Relaxed structures from a DFT study of these cases:
- solid Mo(C9H15N2Si)2O2 (C9H15N2Si has SMILES Cc1cccc([N-][Si](C)(C)C)n1); molecular crystal, 4 formula units per primitive cell
- gaseous Mo(C9H15N2Si)2O2 (C9H15N2Si has SMILES Cc1cccc([N-][Si](C)(C)C)n1); 4 formula units per primitive cell

They can include metastable forms, forms that only their symmetry keeps from distorting, and reference structures, such as a clean host or a free molecule. Many lattices were held, and may come from another functional.

The crystal (Mo(C9H15N2Si)2O2), relaxed in rev-vdW-DF2 with the lattice free:
{"group": "P2_1/c", "cell": {"a": 13.833, "b": 11.61, "c": 13.971, "beta": 99.37}, "sites": [["C", "4e", 0.0615, 0.2435, 0.0527], ["C", "4e", 0.0705, 0.1042, 0.8205], ["C", "4e", 0.0805, 0.5659, 0.208], ["C", "4e", 0.1058, 0.5131, 0.2986], ["C", "4e", 0.1149, 0.6769, 0.1944], ["C", "4e", 0.1737, 0.7347, 0.2697], ["C", "4e", 0.176, 0.1115, 0.2267], ["C", "4e", 0.176, 0.5494, 0.9429], ["C", "4e", 0.196, 0.6776, 0.3594], ["C", "4e", 0.2666, 0.1754, 0.6474], ["C", "4e", 0.3084, 0.1263, 0.9787], ["C", "4e", 0.3358, 0.2323, 0.9423], ["C", "4e", 0.3488, 0.625, 0.0978], ["C", "4e", 0.3826, 0.598, 0.8895], ["C", "4e", 0.4051, 0.2301, 0.8806], ["C", "4e", 0.4149, 0.0232, 0.8934], ["C", "4e", 0.4459, 0.1261, 0.8561], ["C", "4e", 0.4538, 0.5918, 0.3691], ["H", "4e", 0.0123, 0.1698, 0.032], ["H", "4e", 0.0188, 0.0976, 0.8725], ["H", "4e", 0.0269, 0.2012, 0.6018], ["H", "4e", 0.0327, 0.1468, 0.7547], ["H", "4e", 0.0344, 0.5202, 0.1491], ["H", "4e", 0.0665, 0.206, 0.4868], ["H", "4e", 0.0963, 0.7201, 0.1244], ["H", "4e", 0.1256, 0.0381, 0.2105], ["H", "4e", 0.1305, 0.5643, 0.9997], ["H", "4e", 0.1317, 0.5703, 0.8722], ["H", "4e", 0.1321, 0.1585, 0.8542], ["H", "4e", 0.1484, 0.1668, 0.2804], ["H", "4e", 0.1928, 0.0433, 0.4419], ["H", "4e", 0.2017, 0.6795, 0.7581], ["H", "4e", 0.2482, 0.0776, 0.2598], ["H", "4e", 0.2497, 0.1372, 0.7151], ["H", "4e", 0.255, 0.1076, 0.5918], ["H", "4e", 0.2951, 0.6293, 0.1477], ["H", "4e", 0.3031, 0.1873, 0.4613], ["H", "4e", 0.345, 0.1983, 0.6602], ["H", "4e", 0.3579, 0.61, 0.8111], ["H", "4e", 0.3863, 0.5408, 0.1079], ["H", "4e", 0.3985, 0.6388, 0.3178], ["H", "4e", 0.4012, 0.5061, 0.9021], ["H", "4e", 0.4031, 0.6934, 0.1185], ["H", "4e", 0.4275, 0.189, 0.3504], ["H", "4e", 0.451, 0.6475, 0.9102], ["H", "4e", 0.4712, 0.6449, 0.435], ["H", "4e", 0.4798, 0.0812, 0.1642], ["H", "4e", 0.4979, 0.6241, 0.6903], ["Mo", "4e", 0.2389, 0.575, 0.5344], ["N", "4e", 0.1625, 0.5693, 0.3709], ["N", "4e", 0.2411, 0.1036, 0.0379], ["N", "4e", 0.2505, 0.715, 0.4452], ["N", "4e", 0.3479, 0.0257, 0.9531], ["O", "4e", 0.126, 0.5881, 0.5705], ["O", "4e", 0.3243, 0.6163, 0.632], ["Si", "4e", 0.1856, 0.1956, 0.1142], ["Si", "4e", 0.2901, 0.6408, 0.9681]]}

A free molecule (18 C, 30 H, 1 Mo, 4 N, 2 O and 2 Si atoms), relaxed in rev-vdW-DF2:
57
pbc="F F F"
H -3.715 -2.933 0.426
H -2.205 2.693 3.335
H -2.289 -4.074 2.139
H -3.32 3.792 1.379
H 0.093 -3.396 2.424
H -2.539 3.309 -0.934
H -2.397 -0.966 -2.247
H -2.997 0.155 -1.016
H -3.915 -1.338 -1.372
H 0.983 1.027 3.099
H -0.299 -0.192 3.151
H -0.426 1.262 4.181
H 1.593 -2.338 3.888
H 2.513 -0.818 3.822
H 3.367 -2.369 3.973
H 2.001 -4.427 1.428
H 3.764 -4.217 1.526
H 2.907 -3.865 0.005
H 4.096 0.026 1.325
H 4.296 -1.098 -0.031
H 5.058 -1.466 1.539
H 1.802 3.235 -2.812
H 1.444 2.896 -4.527
H 2.04 1.595 -3.461
H -0.477 -0.251 -3.991
H -0.849 0.965 -5.24
H -2.092 0.52 -4.048
H -1.159 4.402 -2.602
H -2.519 3.383 -3.159
H -1.302 3.955 -4.315
O 2.358 1.097 -0.208
O 1.327 -0.622 -2.112
C -2.67 -2.651 0.559
C -1.873 2.49 2.317
C -1.867 -3.284 1.514
C -2.488 3.101 1.218
C -2.115 -1.641 -0.233
C -0.818 1.603 2.09
C -0.538 -2.916 1.678
C -2.061 2.841 -0.077
N -0.828 -1.293 -0.075
N -0.407 1.356 0.837
N 1.218 -1.334 0.837
N -0.389 1.492 -1.388
C -2.908 -0.913 -1.275
C -0.104 0.892 3.199
C 2.508 -1.87 3.496
C 2.839 -3.793 1.102
C 4.161 -1.038 1.06
C 1.392 2.484 -3.506
C -1.013 0.691 -4.185
C -1.445 3.587 -3.285
C -0.033 -1.892 0.85
C -0.984 1.945 -0.246
Si 2.66 -1.994 1.622
Si -0.376 2.051 -3.064
Mo 0.996 0.141 -0.609

A free molecule (18 C, 30 H, 1 Mo, 4 N, 2 O and 2 Si atoms), relaxed in rev-vdW-DF2:
57
pbc="F F F"
H -3.697 -2.953 0.42
H -2.089 2.825 3.197
H -2.329 -4.014 2.229
H -3.15 3.892 1.195
H 0.049 -3.341 2.548
H -2.374 3.29 -1.095
H -2.253 -1.083 -2.293
H -2.946 0.056 -1.129
H -3.813 -1.464 -1.496
H 1.04 1.056 3.051
H -0.272 -0.127 3.141
H -0.371 1.371 4.111
H 2.486 -0.775 3.889
H 3.319 -2.332 4.091
H 1.547 -2.281 3.98
H 1.971 -4.437 1.578
H 3.734 -4.249 1.717
H 2.921 -3.928 0.165
H 4.111 -0.008 1.394
H 4.341 -1.178 0.083
H 5.057 -1.497 1.685
H -2.298 2.354 -4.729
H -2.972 2.25 -3.089
H -2.432 0.776 -3.924
H -0.697 4.465 -2.375
H -0.044 4.33 -4.023
H 1.005 4.015 -2.619
H 0.546 0.111 -4.305
H 1.787 1.313 -3.914
H 0.651 1.623 -5.253
O 2.441 0.958 -0.305
O 1.372 -0.873 -2.079
C -2.656 -2.667 0.572
C -1.761 2.569 2.189
C -1.884 -3.256 1.579
C -2.347 3.162 1.066
C -2.072 -1.699 -0.249
C -0.737 1.637 2.005
C -0.558 -2.888 1.765
C -1.922 2.834 -0.215
N -0.79 -1.347 -0.066
N -0.33 1.322 0.766
N 1.234 -1.363 0.89
N -0.303 1.384 -1.472
C -2.821 -1.016 -1.353
C -0.051 0.952 3.148
C 2.473 -1.834 3.589
C 2.826 -3.824 1.257
C 4.177 -1.081 1.167
C -2.201 1.84 -3.759
C -0.015 3.886 -3.015
C 0.745 1.19 -4.243
C -0.021 -1.908 0.905
C -0.883 1.888 -0.34
Si 2.655 -2.009 1.722
Si -0.449 2.058 -3.1
Mo 1.048 0.023 -0.655
